Relaxed surfaces of Zr3Fe2Ge2Si (Cmcm)

Miller indices refer to the conventional cell with roughly a = 3.9 Å, b = 10.2 Å, c = 13.5 Å. A slab's termination, or an adsorbate's site, needn't be the most stable one. Unless it was free, the lattice is the bulk crystal's, which may come from another functional.

A (010) slab (12 Fe, 12 Ge, 6 Si and 18 Zr atoms, net moment 23.2 μB), relaxed in r2SCAN:
48
Lattice="3.8001 0 0 0 13.358 0 0 0 29.2439" pbc="T T F"
Ge 1.9 7.293 7.649
Ge 1.9 12.744 7.649
Zr 0 1.491 7.763
Zr 0 5.188 7.763
Zr 1.9 10.018 8.425
Si 1.9 3.339 8.558
Fe 0 7.851 9.098
Fe 0 12.186 9.098
Fe 1.9 1.119 9.532
Fe 1.9 5.56 9.532
Si 0 10.018 10.366
Zr 0 3.339 10.617
Ge 0 0.574 10.837
Ge 0 6.105 10.837
Zr 1.9 8.245 11.213
Zr 1.9 11.792 11.213
Zr 1.9 1.595 12.75
Zr 1.9 5.084 12.75
Ge 0 7.258 13.113
Ge 0 12.779 13.113
Zr 0 10.018 13.449
Si 0 3.339 13.711
Fe 1.9 7.838 14.421
Fe 1.9 12.199 14.421
Fe 0 1.159 14.823
Fe 0 5.52 14.823
Si 1.9 10.018 15.533
Zr 1.9 3.339 15.794
Ge 1.9 0.579 16.131
Ge 1.9 6.1 16.131
Zr 0 8.274 16.494
Zr 0 11.763 16.494
Zr 0 1.566 18.031
Zr 0 5.113 18.031
Ge 1.9 7.253 18.407
Ge 1.9 12.784 18.407
Zr 1.9 10.018 18.627
Si 1.9 3.339 18.878
Fe 0 7.798 19.712
Fe 0 12.239 19.712
Fe 1.9 1.172 20.146
Fe 1.9 5.507 20.146
Si 0 10.018 20.686
Zr 0 3.339 20.819
Zr 1.9 8.17 21.481
Zr 1.9 11.867 21.481
Ge 0 0.614 21.595
Ge 0 6.065 21.595

A (041) slab (20 Fe, 20 Ge, 10 Si and 30 Zr atoms, net moment 37 μB), relaxed in r2SCAN with the first 34 atoms held:
80
Lattice="3.8001 0 0 1.9 27.2293 0 0 0 29.783" pbc="T T F"
Si 3.8 11.531 12.126
Fe 1.9 6.981 12.301
Zr 1.9 13.424 12.723
Zr 3.8 25.251 12.663
Zr 1.9 20.275 12.946
Ge 3.8 22.481 12.87
Fe 1.9 2.701 13.144
Fe 3.8 0.35 13.197
Zr 1.9 10.005 13.396
Ge 3.8 7.8 13.472
Zr 1.9 16.857 13.619
Zr 3.8 5.029 13.679
Fe 1.9 23.299 14.041
Si 3.8 18.75 14.216
Ge 3.8 14.787 14.385
Ge 3.8 2.387 14.538
Si 1.9 25.654 14.707
Fe 3.8 21.104 14.883
Zr 3.8 12.145 15.245
Zr 1.9 0.317 15.304
Zr 1.9 7.169 15.528
Ge 3.8 9.375 15.451
Fe 3.8 16.824 15.726
Fe 1.9 14.473 15.779
Zr 3.8 24.129 15.977
Ge 1.9 21.923 16.054
Zr 1.9 3.751 16.201
Zr 1.9 19.152 16.26
Fe 1.9 10.193 16.622
Si 3.8 5.644 16.798
Ge 3.8 1.681 16.967
Ge 1.9 16.511 17.12
Si 1.9 12.548 17.289
Fe 3.8 7.998 17.464
Ge 1.9 21.34 7.474
Zr 1.9 24.011 7.847
Zr 3.8 19.367 8.032
Zr 3.8 15.771 8.735
Fe 3.8 22.28 8.794
Ge 1.9 13.693 9.007
Si 1.9 17.729 9.184
Fe 1.9 20.093 9.706
Si 3.8 24.621 9.722
Ge 1.9 8.344 10.1
Zr 1.9 11.163 10.271
Zr 1.9 26.416 10.308
Fe 3.8 13.431 10.541
Zr 3.8 6.316 10.583
Fe 1.9 15.74 10.554
Ge 3.8 20.902 10.859
Zr 1.9 23.059 10.891
Zr 3.8 18.14 11.196
Zr 3.8 2.749 11.309
Fe 3.8 9.155 11.407
Ge 1.9 0.714 11.606
Si 1.9 4.665 11.694
Ge 3.8 15.463 11.939
Zr 1.9 26.264 17.741
Zr 3.8 14.47 17.912
Ge 1.9 23.522 18.049
Zr 3.8 21.361 18.094
Zr 3.8 10.834 18.343
Fe 1.9 1.446 18.368
Fe 3.8 3.728 18.375
Zr 1.9 5.994 18.649
Zr 3.8 17.888 18.737
Ge 1.9 8.8 18.779
Fe 3.8 24.324 19.222
Si 1.9 19.787 19.274
Ge 1.9 15.694 19.633
Si 3.8 26.686 19.746
Ge 1.9 3.482 19.919
Fe 1.9 22.18 20.107
Zr 3.8 1.407 20.198
Fe 3.8 16.331 20.912
Zr 1.9 25.059 20.903
Fe 1.9 17.958 21.001
Zr 3.8 20.282 21.171
Ge 3.8 23.055 21.423
Ge 3.8 17.974 22.587

A (130) slab (20 Fe, 20 Ge, 10 Si and 30 Zr atoms, net moment 40.3 μB), relaxed in r2SCAN:
80
Lattice="7.7578 0 0 0 13.358 0 0 0 26.8952" pbc="T T F"
Ge 2.639 0.55 7.527
Ge 2.639 6.129 7.527
Fe 4.943 1.115 7.767
Fe 4.943 5.564 7.767
Zr 0.203 1.65 7.928
Zr 0.203 5.029 7.928
Si 5.851 3.339 8.147
Zr 3.058 3.339 8.243
Ge 6.487 7.333 8.435
Si 3.363 10.018 8.392
Ge 6.487 12.704 8.435
Zr 6.032 10.018 8.787
Fe 4.124 7.703 8.931
Zr 1.337 8.254 8.918
Zr 1.337 11.783 8.918
Fe 4.124 12.334 8.931
Fe 2.466 1.165 9.954
Fe 2.466 5.514 9.954
Zr 5.23 1.59 10.312
Zr 5.23 5.088 10.312
Ge 0.128 0.561 10.412
Ge 0.128 6.118 10.412
Zr 0.402 3.339 10.698
Si 0.521 10.018 10.86
Si 3.213 3.339 10.966
Zr 3.34 10.018 11.154
Ge 3.568 7.267 11.272
Ge 3.568 12.77 11.272
Zr 6.228 8.281 11.42
Zr 6.228 11.756 11.42
Fe 1.284 7.847 11.656
Fe 1.284 12.19 11.656
Fe 7.379 1.151 12.674
Fe 7.379 5.528 12.674
Zr 2.421 1.573 12.876
Zr 2.421 5.106 12.876
Ge 5.087 0.576 12.983
Ge 5.087 6.103 12.983
Zr 5.349 3.339 13.216
Si 5.504 10.018 13.415
Si 0.399 3.339 13.48
Zr 0.553 10.018 13.679
Ge 0.816 7.255 13.913
Ge 0.816 12.782 13.913
Zr 3.482 8.252 14.019
Zr 3.482 11.785 14.019
Fe 6.281 7.83 14.221
Fe 6.281 12.206 14.221
Fe 4.618 1.168 15.239
Fe 4.618 5.511 15.239
Zr 7.432 1.602 15.476
Zr 7.432 5.077 15.476
Ge 2.334 0.588 15.624
Ge 2.334 6.091 15.624
Zr 2.562 3.339 15.741
Si 2.69 10.018 15.929
Si 5.381 3.339 16.036
Zr 5.5 10.018 16.198
Ge 5.775 7.24 16.483
Ge 5.775 12.797 16.483
Zr 0.673 8.269 16.583
Zr 0.673 11.767 16.583
Fe 3.436 7.844 16.942
Fe 3.436 12.193 16.942
Fe 1.779 1.024 17.964
Zr 4.565 1.575 17.977
Zr 4.565 5.104 17.977
Fe 1.779 5.655 17.964
Zr 7.628 3.339 18.108
Ge 7.173 0.654 18.46
Si 2.539 3.339 18.503
Ge 7.173 6.025 18.46
Si 0.051 10.018 18.748
Zr 2.845 10.018 18.652
Zr 5.7 8.329 18.967
Zr 5.7 11.708 18.967
Fe 0.96 7.794 19.128
Fe 0.96 12.243 19.128
Ge 3.264 7.229 19.368
Ge 3.264 12.808 19.368
